Relaxed structures: Fm-3m CaS(100) on Fm-3m Mg2Sn(110)

6 cells of CaS(100) on 3 of Mg2Sn(110), with [011] along [1-1-2]; the film is strained by +2.6% and −3.2% in the plane and +0.3% along its normal. The learned potential PET-MAD placed the film on the substrate, for up to three pairs of terminations. DFT then relaxed up to 6 Å on each side of the interface, with the rest of the substrate held and the rest of the film rigid, and the same atoms of each slab alone.

The interface (42 Ca, 60 Mg, 42 S and 30 Sn atoms), relaxed in r2SCAN+rVV10:
174
Lattice="4.7641 6.7374 0 -9.5282 6.7374 0 0 0 56" pbc="T T F"
Sn -2.38 3.37 7.128
Sn -7.144 10.107 7.128
Sn -2.38 10.107 7.128
Mg 0.003 1.825 7.412
Mg -4.761 4.908 7.414
Mg 0.003 4.908 7.414
Mg -4.761 8.563 7.412
Mg 0.003 8.563 7.412
Mg -4.761 11.646 7.414
Sn -0.001 0 9.623
Mg -2.381 1.732 9.596
Mg -2.379 5.004 9.593
Mg 2.385 5.004 9.593
Sn -4.766 6.738 9.623
Sn -0.001 6.738 9.623
Mg -7.146 8.47 9.596
Mg -2.381 8.47 9.596
Mg -2.379 11.741 9.593
Mg 0 1.684 12.019
Sn -2.382 3.369 12.019
Sn 2.382 3.369 12.019
Mg -4.764 5.053 12.019
Mg 0 5.053 12.019
Mg -4.764 8.422 12.019
Mg 0 8.422 12.019
Sn -2.382 10.106 12.019
Mg -4.764 11.79 12.019
Sn 0 0 14.401
Mg -2.382 1.684 14.401
Mg -7.146 5.053 14.401
Mg -2.382 5.053 14.401
Mg 2.382 5.053 14.401
Sn -4.764 6.737 14.401
Sn 0 6.737 14.401
Mg -7.146 8.422 14.401
Mg -2.382 8.422 14.401
Mg 0 1.684 16.783
Sn -2.382 3.369 16.783
Sn 2.382 3.369 16.783
Mg -4.764 5.053 16.783
Mg 0 5.053 16.783
Mg -4.764 8.422 16.783
Mg 0 8.422 16.783
Sn -2.382 10.106 16.783
Mg -4.764 11.79 16.783
Sn 0 0 19.165
Mg -2.382 1.684 19.165
Mg -7.146 5.053 19.165
Mg -2.382 5.053 19.165
Mg 2.382 5.053 19.165
Sn -4.764 6.737 19.165
Sn 0 6.737 19.165
Mg -7.146 8.422 19.165
Mg -2.382 8.422 19.165
Mg 0 1.684 21.547
Sn -2.382 3.369 21.547
Sn 2.382 3.369 21.547
Mg -4.764 5.053 21.547
Mg 0 5.053 21.547
Mg -4.764 8.422 21.547
Mg 0 8.422 21.547
Sn -2.382 10.106 21.547
Mg -4.764 11.79 21.547
Sn 0 0 23.929
Mg -2.382 1.684 23.929
Mg -7.146 5.053 23.929
Mg -2.382 5.053 23.929
Mg 2.382 5.053 23.929
Sn -4.764 6.737 23.929
Sn 0 6.737 23.929
Mg -7.146 8.422 23.929
Mg -2.382 8.422 23.929
Mg -0.065 1.63 26.326
Sn -2.388 3.351 26.342
Mg -4.767 5.096 26.329
Mg -0.008 5.087 26.337
Mg 0.016 8.359 26.326
Mg -4.7 8.456 26.276
Sn 2.37 3.413 26.356
Sn -2.343 10.161 26.406
Mg -4.739 11.829 26.369
Mg -7.172 8.078 28.202
Mg -2.379 8.246 28.497
Mg -2.439 4.98 28.69
Sn -4.723 6.778 28.668
Mg 2.308 8.419 28.726
Sn -0.021 6.676 28.759
Sn -4.779 13.414 28.783
Mg 2.383 4.963 28.917
Mg -6.979 5.112 28.996
S -2.978 3.187 30.953
S 2.417 4.203 31.495
S -6.366 5.209 31.706
Ca -3.556 6.023 31.743
Ca -6.702 8.078 31.73
Ca -0.325 3.691 31.78
Ca 2.024 7.021 31.758
S -3.89 8.798 31.847
Ca -1.13 9.173 31.784
Ca -4.368 11.587 31.791
S 0.03 0.931 32.039
S -0.769 6.446 32.051
S -0.362 3.672 34.648
Ca 2.419 4.221 34.614
Ca -6.339 5.335 34.607
S -3.569 5.867 34.607
S 2.02 7.049 34.62
S -6.681 8.162 34.608
Ca -3.913 8.723 34.62
S -1.091 9.302 34.626
S -4.355 11.517 34.649
Ca 0.051 0.862 34.697
Ca -3.111 3.107 34.715
Ca -0.762 6.471 34.707
S 0.042 0.857 37.483
S -3.134 3.103 37.483
Ca -0.355 3.665 37.483
S 2.424 4.226 37.483
S -6.31 5.349 37.483
Ca -3.531 5.911 37.483
S -0.752 6.472 37.483
Ca 2.027 7.033 37.483
Ca -6.707 8.156 37.483
S -3.928 8.718 37.483
Ca -1.149 9.279 37.483
Ca -4.325 11.525 37.483
Ca 0.042 0.857 40.333
Ca -3.134 3.103 40.333
S -0.355 3.665 40.333
Ca 2.424 4.226 40.333
Ca -6.31 5.349 40.333
S -3.531 5.911 40.333
Ca -0.752 6.472 40.333
S 2.027 7.033 40.333
S -6.707 8.156 40.333
Ca -3.928 8.718 40.333
S -1.149 9.279 40.333
S -4.325 11.525 40.333
S 0.042 0.857 43.183
S -3.134 3.103 43.183
Ca -0.355 3.665 43.183
S 2.424 4.226 43.183
S -6.31 5.349 43.183
Ca -3.531 5.911 43.183
S -0.752 6.472 43.183
Ca 2.027 7.033 43.183
Ca -6.707 8.156 43.183
S -3.928 8.718 43.183
Ca -1.149 9.279 43.183
Ca -4.325 11.525 43.183
Ca 0.043 0.858 46.04
Ca -3.133 3.104 46.04
S -0.356 3.666 46.005
Ca 2.425 4.227 46.04
Ca -6.309 5.35 46.04
S -3.532 5.911 46.005
Ca -0.751 6.473 46.04
S 2.026 7.034 46.005
S -6.708 8.157 46.005
Ca -3.927 8.719 46.04
S -1.15 9.28 46.005
S -4.326 11.526 46.005
Ca -0.354 3.664 48.798
Ca -3.53 5.91 48.798
Ca 2.028 7.033 48.798
Ca -6.706 8.156 48.798
Ca -1.148 9.279 48.798
Ca -4.324 11.525 48.798
S 0.043 0.858 48.881
S -3.133 3.104 48.881
S 2.425 4.227 48.881
S -6.309 5.35 48.881
S -0.751 6.473 48.881
S -3.927 8.719 48.881

The strained slab of Fm-3m CaS(100) alone (42 Ca and 42 S atoms), relaxed in r2SCAN+rVV10:
84
Lattice="4.7641 6.7374 0 -9.5282 6.7374 0 0 0 30.24" pbc="T T F"
S 0.039 0.838 6.57
S -3.137 3.084 6.57
S 2.421 4.207 6.57
S -6.313 5.33 6.57
S -0.755 6.452 6.57
S -3.931 8.698 6.57
Ca -0.358 3.645 6.665
Ca -3.534 5.891 6.665
Ca 2.024 7.014 6.665
Ca -6.71 8.137 6.665
Ca -1.152 9.259 6.665
Ca -4.328 11.505 6.665
Ca 0.039 0.838 9.42
Ca -3.137 3.084 9.42
S -0.358 3.645 9.443
Ca 2.421 4.207 9.42
Ca -6.313 5.33 9.421
S -3.534 5.891 9.443
Ca -0.755 6.452 9.42
S 2.024 7.014 9.443
S -6.71 8.137 9.443
Ca -3.931 8.698 9.42
S -1.152 9.26 9.443
S -4.328 11.506 9.443
S 0.039 0.838 12.272
S -3.137 3.084 12.272
Ca -0.358 3.645 12.272
S 2.421 4.207 12.272
S -6.313 5.33 12.272
Ca -3.534 5.891 12.272
S -0.755 6.452 12.272
Ca 2.024 7.014 12.272
Ca -6.71 8.137 12.272
S -3.931 8.698 12.272
Ca -1.152 9.26 12.272
Ca -4.328 11.505 12.272
Ca 0.039 0.838 15.121
Ca -3.137 3.084 15.121
S -0.358 3.645 15.121
Ca 2.421 4.207 15.121
Ca -6.313 5.33 15.121
S -3.534 5.891 15.121
Ca -0.755 6.452 15.121
S 2.024 7.014 15.121
S -6.71 8.137 15.121
Ca -3.931 8.698 15.121
S -1.152 9.26 15.121
S -4.328 11.505 15.121
S 0.039 0.838 17.971
S -3.137 3.084 17.971
Ca -0.358 3.645 17.971
S 2.421 4.207 17.971
S -6.313 5.33 17.971
Ca -3.534 5.891 17.971
S -0.755 6.452 17.971
Ca 2.024 7.014 17.971
Ca -6.71 8.137 17.971
S -3.931 8.698 17.971
Ca -1.152 9.26 17.971
Ca -4.328 11.505 17.971
Ca 0.04 0.839 20.829
Ca -3.136 3.084 20.829
S -0.358 3.646 20.794
Ca 2.422 4.207 20.829
Ca -6.312 5.33 20.829
S -3.534 5.892 20.794
Ca -0.754 6.453 20.829
S 2.024 7.015 20.794
S -6.71 8.138 20.794
Ca -3.93 8.699 20.829
S -1.152 9.261 20.794
S -4.328 11.506 20.794
Ca -0.356 3.645 23.587
Ca -3.533 5.891 23.587
Ca 2.025 7.014 23.587
Ca -6.709 8.136 23.587
Ca -1.15 9.259 23.587
Ca -4.327 11.505 23.587
S 0.04 0.839 23.67
S -3.136 3.084 23.67
S 2.422 4.207 23.67
S -6.312 5.33 23.67
S -0.754 6.453 23.67
S -3.93 8.699 23.67
